Relaxed structures: Pm-3m HfRu(110) on P-62m Pd2Ge(10-10)

5 cells of HfRu(110) on 3 of Pd2Ge(10-10), with [1-1-2] along [1-213]; the film is strained by −0.1% and −4.8% in the plane and +1.7% along its normal. The learned potential PET-MAD placed the film on the substrate, for up to three pairs of terminations. DFT then relaxed up to 6 Å on each side of the interface, with the rest of the substrate held and the rest of the film rigid, and the same atoms of each slab alone.

The interface (18 Ge, 30 Hf, 36 Pd and 30 Ru atoms), relaxed in r2SCAN+rVV10:
114
Lattice="3.4846 6.6682 0 -6.9693 6.6682 0 0 0 38.4" pbc="T T F"
Ge 0 0.129 7.36
Ge -3.484 6.798 7.36
Ge 0 6.798 7.36
Pd -5.228 5.047 7.452
Pd -1.743 5.047 7.452
Pd 1.742 5.047 7.452
Pd 0 2.725 7.705
Pd -3.484 9.393 7.705
Pd 0 9.393 7.705
Pd -5.228 7.569 8.929
Pd -1.743 7.569 8.929
Pd 1.741 7.569 8.929
Ge -1.743 3.393 9.315
Ge 1.742 3.393 9.315
Ge -1.743 10.061 9.315
Pd -3.485 5.433 9.709
Pd -0.001 5.433 9.709
Pd -3.485 12.101 9.709
Pd -0.001 1.993 10.919
Pd -3.485 8.662 10.919
Pd -0.001 8.662 10.919
Ge -5.228 6.673 11.245
Ge -1.743 6.673 11.245
Ge 1.742 6.673 11.245
Pd -1.743 4.216 11.623
Pd 1.742 4.216 11.623
Pd -1.743 10.884 11.623
Ge -3.478 3.339 13.15
Pd -3.525 5.972 13.101
Pd -1.738 8.246 13.15
Pd 1.774 8.229 13.107
Ge -0.021 3.384 13.248
Pd 0.019 5.932 13.175
Pd -5.299 8.228 13.229
Ge -3.493 9.965 13.216
Pd -3.458 12.557 13.172
Pd -1.84 4.328 14.735
Pd 1.778 4.146 14.802
Pd -1.713 10.828 14.784
Ge 1.808 6.609 14.949
Ge -1.725 6.681 14.999
Ge -5.219 6.596 15.067
Pd 0.114 8.653 15.357
Pd -0.326 2.137 15.523
Pd -3.472 8.474 15.51
Pd -3.65 5.548 16.925
Pd 0.069 4.643 17.014
Pd -3.495 11.178 17.05
Ge -2.143 3.462 17.061
Ge -5.276 9.386 17.09
Ge -1.402 9.86 17.149
Pd 1.556 6.974 17.273
Pd -6.079 7.086 17.281
Pd -1.286 7.281 17.287
Hf -0.498 2.864 19.262
Hf -5.446 5.534 19.327
Hf 0.175 8.24 19.348
Ru -2.983 4.195 19.433
Hf 2.162 4.328 19.384
Hf -2.741 6.898 19.36
Ru -0.249 5.609 19.537
Ru -2.322 9.567 19.462
Ru 2.627 6.915 19.625
Ru -5.083 8.281 19.561
Ru -1.963 2.249 21.743
Ru 0.816 3.584 21.743
Hf -1.617 4.895 21.683
Ru -4.056 6.226 21.731
Hf 1.156 6.257 21.734
Hf -6.48 7.578 21.74
Ru -1.283 7.583 21.733
Hf -3.709 8.918 21.734
Hf -0.922 10.233 21.678
Ru -3.354 11.567 21.755
Hf -0.58 2.911 24.04
Hf 2.211 4.245 24.046
Hf -5.447 5.565 24.041
Hf -2.662 6.901 24.039
Hf 0.117 8.248 24.04
Ru -3.017 4.24 24.051
Ru -0.232 5.577 24.058
Ru 2.563 6.91 24.065
Ru -5.101 8.239 24.063
Ru -2.317 9.572 24.058
Hf 0.469 0.906 26.356
Ru -1.97 2.239 26.356
Ru 0.817 3.573 26.356
Hf -1.622 4.907 26.356
Ru -4.061 6.24 26.356
Hf 1.166 6.24 26.356
Ru -1.273 7.574 26.356
Hf -3.713 8.907 26.356
Hf -0.925 10.241 26.356
Ru -3.364 11.575 26.356
Hf -0.572 2.906 28.716
Ru -3.014 4.239 28.676
Hf 2.216 4.24 28.716
Hf -5.45 5.573 28.716
Ru -0.227 5.572 28.676
Hf -2.662 6.907 28.716
Ru 2.561 6.906 28.676
Ru -5.105 8.239 28.676
Hf 0.125 8.241 28.716
Ru -2.317 9.573 28.676
Ru -1.965 2.237 30.823
Ru 0.823 3.571 30.823
Ru -4.056 6.238 30.823
Ru -1.268 7.572 30.823
Ru -3.359 11.573 30.823
Hf 0.473 0.907 31.063
Hf -1.617 4.907 31.063
Hf 1.17 6.241 31.063
Hf -3.708 8.908 31.063
Hf -0.92 10.242 31.063

The strained slab of Pm-3m HfRu(110) alone (30 Hf and 30 Ru atoms), relaxed in r2SCAN+rVV10:
60
Lattice="3.4846 6.6682 0 -6.9693 6.6682 0 0 0 25.6" pbc="T T F"
Hf -0.599 2.9 6.97
Hf 2.189 4.234 6.97
Hf -5.477 5.567 6.97
Hf -2.69 6.901 6.97
Hf 0.098 8.235 6.97
Ru -3.038 4.234 7.164
Ru -0.25 5.567 7.164
Ru 2.537 6.901 7.164
Ru -5.129 8.235 7.164
Ru -2.341 9.568 7.164
Hf 0.446 0.9 9.305
Ru -1.993 2.233 9.346
Ru 0.795 3.567 9.346
Hf -1.644 4.901 9.305
Ru -4.084 6.234 9.346
Hf 1.143 6.234 9.305
Ru -1.296 7.568 9.346
Hf -3.735 8.901 9.305
Hf -0.947 10.235 9.305
Ru -3.387 11.569 9.346
Hf -0.599 2.9 11.64
Hf 2.188 4.234 11.64
Hf -5.478 5.567 11.64
Hf -2.69 6.901 11.64
Hf 0.098 8.235 11.64
Ru -3.039 4.234 11.666
Ru -0.251 5.567 11.666
Ru 2.537 6.901 11.666
Ru -5.129 8.235 11.666
Ru -2.342 9.568 11.666
Hf 0.446 0.9 13.956
Ru -1.993 2.233 13.956
Ru 0.794 3.567 13.956
Hf -1.645 4.901 13.956
Ru -4.084 6.234 13.956
Hf 1.143 6.234 13.956
Ru -1.296 7.568 13.956
Hf -3.736 8.902 13.956
Hf -0.948 10.235 13.956
Ru -3.387 11.569 13.956
Hf -0.595 2.9 16.316
Ru -3.038 4.233 16.275
Hf 2.193 4.234 16.316
Hf -5.473 5.568 16.316
Ru -0.25 5.566 16.275
Hf -2.685 6.901 16.316
Ru 2.538 6.9 16.275
Ru -5.128 8.234 16.275
Hf 0.102 8.235 16.316
Ru -2.341 9.567 16.275
Ru -1.988 2.232 18.422
Ru 0.8 3.565 18.422
Ru -4.079 6.233 18.422
Ru -1.291 7.566 18.422
Ru -3.382 11.567 18.422
Hf 0.45 0.901 18.663
Hf -1.64 4.902 18.663
Hf 1.147 6.235 18.663
Hf -3.731 8.903 18.663
Hf -0.943 10.236 18.663

The interface (18 Ge, 30 Hf, 36 Pd and 30 Ru atoms), relaxed in r2SCAN+rVV10:
114
Lattice="3.4846 6.6682 0 -6.9693 6.6682 0 0 0 38.4" pbc="T T F"
Pd -0.004 1.723 7.344
Pd -3.489 8.391 7.344
Pd -0.004 8.391 7.344
Ge -5.229 6.642 7.536
Ge -1.745 6.642 7.536
Ge 1.74 6.642 7.536
Pd -1.746 4.176 7.795
Pd 1.739 4.176 7.795
Pd -1.746 10.845 7.795
Ge -3.487 3.364 9.333
Ge -0.003 3.364 9.333
Ge -3.487 10.033 9.333
Pd -3.487 5.938 9.358
Pd -0.002 5.938 9.358
Pd -3.487 12.606 9.358
Pd -5.23 8.257 9.506
Pd -1.746 8.257 9.506
Pd 1.739 8.257 9.506
Pd -1.745 4.229 10.924
Pd 1.74 4.229 10.924
Pd -1.745 10.897 10.924
Ge -5.225 6.655 11.338
Ge -1.74 6.655 11.338
Ge 1.744 6.655 11.338
Pd -0.001 2.068 11.709
Pd -3.485 8.736 11.709
Pd -0.001 8.736 11.709
Pd -3.495 5.404 12.84
Pd -3.491 12.128 12.818
Pd 0.017 5.397 12.852
Ge -1.757 3.301 13.201
Ge -5.212 10.008 13.222
Ge -1.733 9.972 13.213
Pd -1.749 7.537 13.64
Pd -5.216 7.583 13.654
Pd 1.728 7.576 13.676
Pd -1.735 4.819 15.045
Pd -1.763 11.559 15.035
Pd 1.801 4.903 15.073
Ge 0.016 0.11 15.227
Ge -3.47 6.617 15.2
Ge -0.045 6.625 15.201
Pd -3.465 9.232 15.171
Pd -0.039 9.213 15.241
Pd 0.053 2.59 15.264
Pd -1.819 7.473 16.949
Pd 1.535 7.249 16.966
Ge -1.758 2.985 17.089
Pd -4.84 7.545 17.106
Ge -5.01 10.041 17.122
Ge -2.011 10.02 17.08
Pd -3.444 4.814 17.192
Pd -0.041 4.906 17.235
Pd -3.413 12.08 17.237
Hf 1.595 5.597 19.323
Hf -3.277 8.209 19.307
Hf -6.143 6.914 19.38
Hf -0.486 9.521 19.353
Ru -1.563 1.63 19.535
Ru 1.211 2.913 19.466
Hf -1.284 4.301 19.488
Ru -0.853 6.894 19.519
Ru -3.713 5.608 19.641
Ru -2.911 10.814 19.572
Hf -5.071 4.899 21.75
Hf 0.519 7.568 21.723
Hf -4.365 10.226 21.696
Hf -0.184 2.239 21.754
Ru -2.627 3.575 21.791
Ru 0.174 4.904 21.765
Ru 2.948 6.24 21.751
Hf -2.286 6.266 21.753
Ru -4.729 7.588 21.765
Ru -1.913 8.894 21.768
Ru -1.577 1.57 24.08
Ru 1.206 2.908 24.083
Hf -1.23 4.245 24.072
Ru -3.674 5.578 24.09
Hf 1.562 5.57 24.06
Hf -6.108 6.907 24.07
Ru -0.876 6.906 24.085
Hf -3.325 8.247 24.064
Hf -0.535 9.572 24.068
Ru -2.978 10.907 24.083
Hf -0.188 2.24 26.381
Ru -2.627 3.573 26.381
Hf -5.066 4.907 26.381
Ru 0.161 4.907 26.381
Hf -2.278 6.241 26.381
Ru 2.948 6.241 26.381
Ru -4.718 7.574 26.381
Hf 0.509 7.574 26.381
Ru -1.93 8.908 26.381
Hf -4.369 10.242 26.381
Ru -1.58 1.572 28.701
Ru 1.207 2.905 28.701
Hf -1.228 4.24 28.742
Ru -3.671 5.573 28.701
Hf 1.559 5.574 28.742
Hf -6.107 6.908 28.742
Ru -0.883 6.906 28.701
Hf -3.319 8.241 28.742
Hf -0.531 9.575 28.742
Ru -2.974 10.907 28.701
Ru -2.622 3.572 30.848
Ru 0.166 4.905 30.848
Ru 2.954 6.239 30.848
Ru -4.712 7.573 30.848
Ru -1.925 8.906 30.848
Hf -0.183 2.241 31.089
Hf -5.062 4.908 31.089
Hf -2.274 6.242 31.089
Hf 0.514 7.575 31.089
Hf -4.365 10.243 31.089

The interface (18 Ge, 30 Hf, 36 Pd and 30 Ru atoms), relaxed in r2SCAN+rVV10:
114
Lattice="3.4846 6.6682 0 -6.9693 6.6682 0 0 0 38.4" pbc="T T F"
Pd -5.231 7.569 7.256
Pd -1.746 7.569 7.256
Pd 1.739 7.569 7.256
Ge -1.744 3.347 7.626
Ge 1.74 3.347 7.626
Ge -1.744 10.015 7.626
Pd -3.489 5.309 8.005
Pd -0.005 5.309 8.005
Pd -3.489 11.977 8.005
Pd -0.001 2.091 9.152
Pd -3.486 8.759 9.152
Pd -0.001 8.759 9.152
Ge -5.229 6.678 9.46
Ge -1.745 6.678 9.46
Ge 1.74 6.678 9.46
Pd -1.744 4.237 9.944
Pd 1.74 4.237 9.944
Pd -1.744 10.905 9.944
Ge -0.001 3.329 11.444
Pd -5.228 8.216 11.403
Pd -1.744 8.216 11.403
Pd 1.741 8.216 11.403
Ge -3.485 9.997 11.444
Ge -0.001 9.997 11.444
Pd -3.485 5.981 11.453
Pd -0.001 5.981 11.453
Pd -3.485 12.649 11.453
Pd -1.714 4.213 12.959
Pd 1.718 4.245 12.993
Pd -1.76 10.929 12.99
Ge -1.73 6.638 13.294
Ge -5.153 6.703 13.368
Ge 1.635 6.703 13.398
Pd -0.004 1.938 13.739
Pd -3.472 8.728 13.67
Pd -0.009 8.712 13.681
Pd -3.527 12.299 14.841
Pd -3.477 5.289 14.932
Pd -0.014 5.244 15.034
Ge -1.738 3.267 15.207
Ge -5.045 10.077 15.287
Ge -1.775 10.064 15.29
Pd -1.751 7.513 15.539
Pd -5.05 7.577 15.701
Pd 1.554 7.581 15.807
Pd 0.195 2.769 16.991
Ge 0.046 0.359 17.247
Ge -3.27 6.512 17.214
Pd -3.342 9.245 17.159
Pd -1.89 11.742 17.191
Pd -1.819 4.535 17.251
Pd 1.86 5.031 17.254
Ge -0.24 6.53 17.293
Pd -0.405 9.175 17.285
Hf 0.197 4.333 19.387
Hf -1.914 8.378 19.419
Hf -2.522 3.022 19.481
Hf -4.715 7.073 19.458
Ru -0.143 1.647 19.618
Ru -2.277 5.766 19.648
Ru 0.577 7.013 19.571
Hf -3.906 12.284 19.576
Ru -4.344 9.703 19.653
Ru -1.485 10.997 19.705
Ru -1.165 3.694 21.839
Hf -3.603 5.03 21.834
Hf -0.816 6.365 21.79
Hf 1.968 7.691 21.85
Hf -5.712 9.033 21.825
Hf -2.899 10.331 21.846
Ru 1.608 5.028 21.864
Ru -6.047 6.353 21.88
Ru -3.273 7.697 21.863
Ru -0.458 9.009 21.852
Ru -0.126 1.691 24.172
Hf -2.564 3.025 24.162
Hf 0.22 4.362 24.154
Ru -2.209 5.69 24.172
Hf -4.651 7.025 24.161
Ru 0.576 7.023 24.176
Hf -1.861 8.35 24.156
Ru -4.31 9.691 24.178
Ru -1.513 11.02 24.18
Hf -3.956 12.352 24.165
Ru -1.167 3.689 26.474
Hf -3.606 5.022 26.474
Ru 1.621 5.022 26.474
Ru -6.045 6.356 26.474
Hf -0.818 6.356 26.474
Ru -3.258 7.69 26.474
Hf 1.969 7.69 26.474
Hf -5.697 9.023 26.474
Ru -0.47 9.023 26.474
Hf -2.909 10.357 26.474
Ru -0.12 1.687 28.793
Hf -2.556 3.022 28.834
Hf 0.232 4.356 28.834
Ru -2.211 5.688 28.793
Hf -4.646 7.023 28.834
Ru 0.577 7.022 28.793
Hf -1.859 8.357 28.834
Ru -4.302 9.689 28.793
Ru -1.514 11.023 28.793
Hf -3.95 12.358 28.834
Ru -1.161 3.687 30.94
Ru 1.626 5.021 30.94
Ru -6.04 6.354 30.94
Ru -3.252 7.688 30.94
Ru -0.464 9.022 30.94
Hf -3.601 5.023 31.181
Hf -0.814 6.357 31.181
Hf 1.974 7.691 31.181
Hf -5.692 9.024 31.181
Hf -2.905 10.358 31.181
